Relaxed structures from a DFT study of ZrCl4 adsorbed on hydroxylated monoclinic HfO2(-111), with 2.3 terminal OH and 2.3 bridging OH per nm²

They can include metastable forms and reference structures, such as a clean host or a free molecule. Learned potentials proposed many of the starting structures, and made any amorphous part.

A slab (Cl4H12Hf36O78Zr), relaxed in r2SCAN+rVV10 with the first 45 atoms held:
131
Lattice="11.8704 0 0 -4.9449 11.0328 0 0 0 32" pbc="T T F"
H 5.751 0.775 5.004
H 0.148 4.439 5
H 6.411 8.122 5.001
O 6.536 0.742 5.556
O 0.933 4.409 5.553
O 7.196 8.091 5.554
H 7.313 2.317 5.789
H 1.708 5.995 5.787
H -3.897 9.674 5.787
O 7.827 3.063 6.194
O 2.221 6.74 6.193
O -3.384 10.418 6.194
O 10.59 0.437 6.717
O 4.985 4.115 6.717
O -0.62 7.793 6.717
O 4.18 0.523 6.891
O -1.425 4.201 6.891
O 4.84 7.878 6.891
O 1.743 1.992 7.309
Hf 9.5 2.307 7.263
O 8.008 5.67 7.308
Hf 3.895 5.984 7.263
O 2.403 9.348 7.307
Hf -1.71 9.662 7.263
Hf 6.26 0.164 7.485
O 8.253 0.694 7.528
Hf 3.756 2.563 7.468
Hf 0.655 3.841 7.484
O 2.648 4.372 7.528
Hf -1.849 6.241 7.467
Hf 6.92 7.519 7.484
O -2.957 8.05 7.527
Hf 4.416 9.918 7.467
Hf 0.508 0.409 7.787
Hf 6.774 4.087 7.787
Hf 1.168 7.764 7.787
O 5.817 2.115 8.188
O 0.213 5.793 8.187
O 6.478 9.47 8.187
O -0.555 2.245 8.378
O 5.71 5.923 8.378
O 0.104 9.6 8.378
O 8.502 3.201 8.729
O 2.897 6.879 8.728
O -2.708 10.556 8.728
O 3.691 2.764 9.438
O -1.909 6.446 9.443
O 4.369 10.107 9.422
O 6.606 0.161 9.782
O 1.007 3.823 9.798
O 7.281 7.499 9.797
O 0.208 0.295 9.935
O 6.468 3.98 9.94
O 0.862 7.652 9.946
Hf 5.473 1.982 10.287
Hf -0.115 5.665 10.316
Hf 6.171 9.318 10.289
Hf -0.269 2.272 10.538
O 4.223 0.409 10.622
O 9.612 1.689 10.647
O -1.382 4.092 10.615
Hf 5.99 5.964 10.57
O 4.882 7.768 10.624
Hf 0.386 9.636 10.57
Hf 8.511 3.516 10.738
O 4.016 5.35 10.675
Hf 2.904 7.149 10.748
O -1.577 9.03 10.686
Hf -2.695 10.841 10.76
Hf 8.371 0.121 10.927
Hf 2.742 3.8 11.004
Hf -2.832 7.464 11.012
O 2.458 9.149 11.299
O 1.768 1.78 11.363
O 8.011 5.477 11.367
O 7.219 1.959 11.513
O 1.629 5.632 11.521
O -3.958 9.299 11.511
O 5.235 10.382 11.803
O 4.546 2.986 11.857
O -1.05 6.666 11.884
O -0.314 2.494 12.566
O 5.941 6.228 12.607
O 0.417 9.896 12.602
O 8.789 3.494 12.866
O 8.031 -0.001 13.011
O 3.136 7.21 12.957
O -2.375 10.862 12.962
O 2.39 3.663 13.079
O -3.191 7.305 13.116
Hf 2.193 9.075 13.411
Hf 1.467 1.68 13.514
Hf 7.673 5.351 13.508
Hf 7.596 1.935 13.672
O 6.282 8.735 13.744
Hf 5.212 10.601 13.749
O 5.625 1.361 13.842
Hf 4.481 3.209 13.815
O 0.001 5.06 13.772
Hf -3.602 9.253 13.837
Hf 2.014 5.573 13.924
Hf -1.178 6.808 13.895
O 0.271 0.076 14.007
Hf -1.266 3.449 14.03
O 6.52 3.73 14.027
Hf 4.963 7.184 14.119
Hf -0.628 10.847 14.135
O 4.086 5.185 14.321
O 0.907 7.471 14.297
O -1.445 8.844 14.318
O 9.587 1.575 14.418
O 3.984 9.134 14.429
O 3.252 1.7 14.539
O 9.464 5.234 14.519
O 0.36 2.646 15.077
O 6.658 6.385 15.113
O 1.249 9.974 15.074
H 0.912 3.377 15.515
H 7.192 7.102 15.542
O 1.716 4.679 15.718
O -3.844 8.662 15.735
H 6.865 0.383 15.77
O 7.353 1.244 15.807
H 8.198 1.081 16.243
Cl 3.048 7.27 16.329
Zr 0.681 8.501 16.264
H 2.351 4.787 16.429
H -3.105 8.679 16.352
Cl -1.035 6.79 16.673
Cl -1.044 10.509 16.68
Cl 1.357 8.995 18.483

A slab (Cl4H12Hf36O78Zr), relaxed in r2SCAN+rVV10 with the first 45 atoms held:
131
Lattice="11.8704 0 0 -4.9449 11.0328 0 0 0 32" pbc="T T F"
H 5.751 0.775 5.004
H 0.148 4.439 5
H 6.411 8.122 5.001
O 6.536 0.742 5.556
O 0.933 4.409 5.553
O 7.196 8.091 5.554
H 7.313 2.317 5.789
H 1.708 5.995 5.787
H -3.897 9.674 5.787
O 7.827 3.063 6.194
O 2.221 6.74 6.193
O -3.384 10.418 6.194
O 10.59 0.437 6.717
O 4.985 4.115 6.717
O -0.62 7.793 6.717
O 4.18 0.523 6.891
O -1.425 4.201 6.891
O 4.84 7.878 6.891
O 1.743 1.992 7.309
Hf 9.5 2.307 7.263
O 8.008 5.67 7.308
Hf 3.895 5.984 7.263
O 2.403 9.348 7.307
Hf -1.71 9.662 7.263
Hf 6.26 0.164 7.485
O 8.253 0.694 7.528
Hf 3.756 2.563 7.468
Hf 0.655 3.841 7.484
O 2.648 4.372 7.528
Hf -1.849 6.241 7.467
Hf 6.92 7.519 7.484
O -2.957 8.05 7.527
Hf 4.416 9.918 7.467
Hf 0.508 0.409 7.787
Hf 6.774 4.087 7.787
Hf 1.168 7.764 7.787
O 5.817 2.115 8.188
O 0.213 5.793 8.187
O 6.478 9.47 8.187
O -0.555 2.245 8.378
O 5.71 5.923 8.378
O 0.104 9.6 8.378
O 8.502 3.201 8.729
O 2.897 6.879 8.728
O -2.708 10.556 8.728
O 3.707 2.782 9.428
O -1.905 6.462 9.436
O 4.37 10.135 9.445
O 6.632 0.143 9.799
O 1.006 3.83 9.771
O 7.276 7.521 9.807
O 0.206 0.292 9.948
O 6.473 3.988 9.944
O 0.86 7.658 9.939
Hf 5.504 1.978 10.291
Hf -0.118 5.654 10.296
Hf 6.132 9.346 10.325
Hf -0.264 2.28 10.538
Hf 0.397 9.641 10.537
O 4.221 0.419 10.567
O -1.389 4.092 10.586
Hf 5.996 5.976 10.569
O 4.872 7.761 10.589
O 9.64 1.667 10.708
Hf 8.511 3.486 10.744
O 4.033 5.362 10.706
O -1.591 9.044 10.69
Hf -2.692 10.867 10.736
Hf 2.901 7.166 10.753
Hf 8.388 0.098 11.03
Hf 2.754 3.801 10.971
Hf -2.841 7.472 10.99
O 1.776 1.808 11.325
O 8.037 5.48 11.346
O 2.43 9.139 11.359
O 7.24 1.952 11.498
O 1.621 5.62 11.484
O -3.973 9.304 11.555
O 4.548 2.997 11.835
O -1.072 6.671 11.867
O 5.208 10.248 11.933
O -0.251 2.61 12.547
O 6.047 6.351 12.621
O 0.392 9.951 12.554
O 8.793 3.536 12.888
O 3.173 7.152 12.919
O -2.35 10.931 12.883
O 8.026 0.02 13.107
O 2.423 3.661 13.065
O -3.187 7.352 13.124
Hf 1.475 1.711 13.478
Hf 7.769 5.358 13.462
Hf 2.114 9.042 13.484
O 0.234 0.1 13.741
O 5.608 1.421 13.735
O 0 5.085 13.746
Hf -3.529 9.354 13.708
Hf 7.594 1.953 13.802
Hf 4.487 3.214 13.793
Hf 1.971 5.595 13.813
Hf -1.113 6.888 13.842
Hf -1.25 3.49 14.022
O 6.512 3.81 14.014
O 0.892 7.461 13.996
Hf 5.151 10.661 13.977
Hf -0.568 10.87 14.035
Hf 4.907 7.119 14.111
O 4.084 5.212 14.338
O -1.537 8.948 14.317
O 3.946 9.005 14.347
O 9.668 1.627 14.353
O 6.445 8.664 14.39
O -2.332 5.294 14.512
O 3.268 1.677 14.56
O 0.42 2.698 15.069
O 1.09 10.084 15.083
O 6.754 6.294 15.211
H 0.938 3.406 15.528
H 1.612 10.822 15.498
O 7.338 1.345 15.717
O 1.733 5.01 15.724
H 6.515 5.562 15.796
O -3.521 9.669 15.834
H -2.666 9.41 16.205
H 8.098 1.256 16.3
H 2.457 5.079 16.353
Zr 6.924 8.276 16.524
Cl 5.53 10.563 16.522
Cl 4.517 7.25 16.675
Cl -2.821 7.093 16.966
Cl 6.72 8.564 18.864

A slab (Cl4H12Hf36O78Zr), relaxed in r2SCAN+rVV10 with the first 45 atoms held:
131
Lattice="11.8704 0 0 -4.9449 11.0328 0 0 0 32" pbc="T T F"
H 5.751 0.775 5.004
H 0.148 4.439 5
H 6.411 8.122 5.001
O 6.536 0.742 5.556
O 0.933 4.409 5.553
O 7.196 8.091 5.554
H 7.313 2.317 5.789
H 1.708 5.995 5.787
H -3.897 9.674 5.787
O 7.827 3.063 6.194
O 2.221 6.74 6.193
O -3.384 10.418 6.194
O 10.59 0.437 6.717
O 4.985 4.115 6.717
O -0.62 7.793 6.717
O 4.18 0.523 6.891
O -1.425 4.201 6.891
O 4.84 7.878 6.891
O 1.743 1.992 7.309
Hf 9.5 2.307 7.263
O 8.008 5.67 7.308
Hf 3.895 5.984 7.263
O 2.403 9.348 7.307
Hf -1.71 9.662 7.263
Hf 6.26 0.164 7.485
O 8.253 0.694 7.528
Hf 3.756 2.563 7.468
Hf 0.655 3.841 7.484
O 2.648 4.372 7.528
Hf -1.849 6.241 7.467
Hf 6.92 7.519 7.484
O -2.957 8.05 7.527
Hf 4.416 9.918 7.467
Hf 0.508 0.409 7.787
Hf 6.774 4.087 7.787
Hf 1.168 7.764 7.787
O 5.817 2.115 8.188
O 0.213 5.793 8.187
O 6.478 9.47 8.187
O -0.555 2.245 8.378
O 5.71 5.923 8.378
O 0.104 9.6 8.378
O 8.502 3.201 8.729
O 2.897 6.879 8.728
O -2.708 10.556 8.728
O 3.697 2.756 9.427
O -1.907 6.457 9.439
O 4.366 10.127 9.431
O 6.603 0.139 9.791
O 1.008 3.823 9.782
O 7.29 7.515 9.8
O 0.207 0.289 9.945
O 6.475 3.986 9.937
O 0.859 7.663 9.943
Hf 5.494 1.974 10.289
Hf -0.122 5.661 10.305
Hf 6.156 9.33 10.29
Hf -0.265 2.276 10.538
Hf 6.002 5.968 10.539
O 4.223 0.41 10.632
O -1.386 4.085 10.584
O 4.882 7.771 10.574
Hf 0.38 9.633 10.595
O 9.635 1.668 10.686
O 4.031 5.371 10.68
Hf 2.902 7.184 10.745
O -1.597 9.03 10.685
Hf 8.515 3.489 10.75
Hf -2.69 10.843 10.756
Hf 8.355 0.116 10.974
Hf 2.759 3.813 10.956
Hf -2.83 7.457 11.018
O 1.782 1.779 11.35
O 8.04 5.472 11.364
O 2.414 9.162 11.351
O 7.234 1.945 11.484
O 1.634 5.643 11.482
O -3.981 9.309 11.557
O 4.559 3.019 11.816
O -1.065 6.645 11.876
O 5.187 10.293 11.853
O -0.266 2.589 12.551
O 6.031 6.323 12.569
O 0.315 9.844 12.646
O 8.816 3.49 12.899
O 3.232 7.204 12.897
O 2.428 3.7 13.023
O -2.348 10.842 12.983
O -3.136 7.374 13.142
O 3.087 11.029 13.069
Hf 1.474 1.714 13.48
Hf 7.747 5.344 13.492
Hf 2.119 9.032 13.487
O 5.599 1.406 13.746
O 0.217 0.137 13.834
Hf 7.604 1.924 13.806
Hf 4.499 3.264 13.766
O 0.004 5.049 13.765
Hf 2.002 5.605 13.783
Hf -3.622 9.335 13.768
Hf 5.136 10.584 13.8
O 6.518 3.771 13.926
Hf -1.082 6.819 13.898
O 0.921 7.431 13.929
Hf -1.256 3.448 14.042
Hf 5.007 7.159 14.044
O 6.305 8.793 13.956
Hf -0.572 10.932 14.175
O 9.678 1.554 14.403
O 4.082 5.272 14.371
O 3.264 1.774 14.471
O 9.504 5.268 14.541
O 3.926 9.012 14.548
O -1.643 8.842 14.702
O 0.431 2.689 15.078
O 6.662 6.299 15.064
O 1.176 10.046 15.06
H 0.96 3.434 15.485
H 1.653 10.73 15.579
O 7.317 1.42 15.737
O 1.779 4.907 15.674
H 7.088 6.53 15.913
O -3.731 9.515 15.901
H 8.059 1.445 16.347
H 2.544 4.873 16.253
H 7.289 9.434 16.343
Cl -0.539 6.771 16.561
Cl 3.846 0.034 16.703
Zr -2.024 8.691 16.849
Cl 8.074 7.16 17.63
Cl -1.409 9.001 19.123

A slab (Cl4H12Hf36O78Zr), relaxed in r2SCAN+rVV10 with the first 45 atoms held:
131
Lattice="11.8704 0 0 -4.9449 11.0328 0 0 0 32" pbc="T T F"
H 5.751 0.775 5.004
H 0.148 4.439 5
H 6.411 8.122 5.001
O 6.536 0.742 5.556
O 0.933 4.409 5.553
O 7.196 8.091 5.554
H 7.313 2.317 5.789
H 1.708 5.995 5.787
H -3.897 9.674 5.787
O 7.827 3.063 6.194
O 2.221 6.74 6.193
O -3.384 10.418 6.194
O 10.59 0.437 6.717
O 4.985 4.115 6.717
O -0.62 7.793 6.717
O 4.18 0.523 6.891
O -1.425 4.201 6.891
O 4.84 7.878 6.891
O 1.743 1.992 7.309
Hf 9.5 2.307 7.263
O 8.008 5.67 7.308
Hf 3.895 5.984 7.263
O 2.403 9.348 7.307
Hf -1.71 9.662 7.263
Hf 6.26 0.164 7.485
O 8.253 0.694 7.528
Hf 3.756 2.563 7.468
Hf 0.655 3.841 7.484
O 2.648 4.372 7.528
Hf -1.849 6.241 7.467
Hf 6.92 7.519 7.484
O -2.957 8.05 7.527
Hf 4.416 9.918 7.467
Hf 0.508 0.409 7.787
Hf 6.774 4.087 7.787
Hf 1.168 7.764 7.787
O 5.817 2.115 8.188
O 0.213 5.793 8.187
O 6.478 9.47 8.187
O -0.555 2.245 8.378
O 5.71 5.923 8.378
O 0.104 9.6 8.378
O 8.502 3.201 8.729
O 2.897 6.879 8.728
O -2.708 10.556 8.728
O 3.688 2.754 9.434
O -1.904 6.451 9.443
O 4.363 10.103 9.424
O 6.604 0.155 9.78
O 1.008 3.817 9.798
O 7.279 7.5 9.8
O 0.206 0.292 9.933
O 6.472 3.983 9.947
O 0.866 7.655 9.943
Hf 5.477 1.978 10.283
Hf -0.114 5.664 10.31
Hf 6.167 9.317 10.292
Hf -0.27 2.266 10.537
O 4.223 0.408 10.645
O 9.615 1.684 10.64
O -1.376 4.09 10.614
Hf 5.99 5.968 10.592
O 4.881 7.77 10.632
Hf 0.389 9.632 10.568
Hf 8.515 3.515 10.734
O 4.014 5.355 10.675
O -1.58 9.028 10.671
Hf 2.907 7.161 10.754
Hf -2.699 10.826 10.757
Hf 8.371 0.116 10.931
Hf 2.746 3.802 10.99
Hf -2.834 7.47 11.014
O 2.447 9.154 11.32
O 1.769 1.758 11.37
O 8.043 5.487 11.359
O 7.221 1.954 11.505
O 1.632 5.639 11.509
O -3.969 9.297 11.51
O 4.546 2.994 11.834
O 5.227 10.377 11.815
O -1.033 6.678 11.88
O -0.315 2.482 12.569
O 5.965 6.214 12.613
O 0.378 9.861 12.601
O 8.8 3.47 12.851
O 8.027 0.003 13.017
O 3.12 7.226 12.988
O -2.389 10.803 12.991
O 2.367 3.648 13.055
O -3.138 7.351 13.134
Hf 2.175 9.082 13.449
Hf 1.463 1.674 13.504
Hf 7.663 5.343 13.484
Hf 7.606 1.937 13.671
O 0.006 5.058 13.747
O 5.628 1.372 13.79
Hf 4.487 3.225 13.784
O 6.262 8.753 13.775
Hf 5.184 10.598 13.767
Hf 2.026 5.564 13.873
Hf -1.175 6.758 13.887
Hf -3.653 9.255 13.888
O 0.25 0.091 14.02
Hf -1.266 3.437 14.028
O 6.53 3.721 14.021
Hf -0.616 10.902 14.093
O 4.082 5.171 14.213
Hf 4.955 7.186 14.225
O 9.594 1.581 14.434
O 0.938 7.476 14.403
O 3.258 1.716 14.498
O 9.476 5.208 14.472
O -1.344 8.815 14.517
O 3.94 9.149 14.469
O 0.401 2.688 15.079
O 6.761 6.367 15.06
O 1.179 10.023 15.057
H 0.937 3.403 15.526
H 7.237 7.022 15.612
H 6.843 0.344 15.732
O 1.781 4.856 15.729
O 7.33 1.212 15.783
O -3.848 8.729 15.786
Zr 0.224 8.601 16.105
H 8.152 1.058 16.263
H 2.466 5.03 16.386
Cl 4.068 7.062 16.507
H -3.163 8.806 16.454
Cl -1.114 6.608 16.675
Cl -1.163 10.685 16.692
Cl 1.375 8.717 18.162
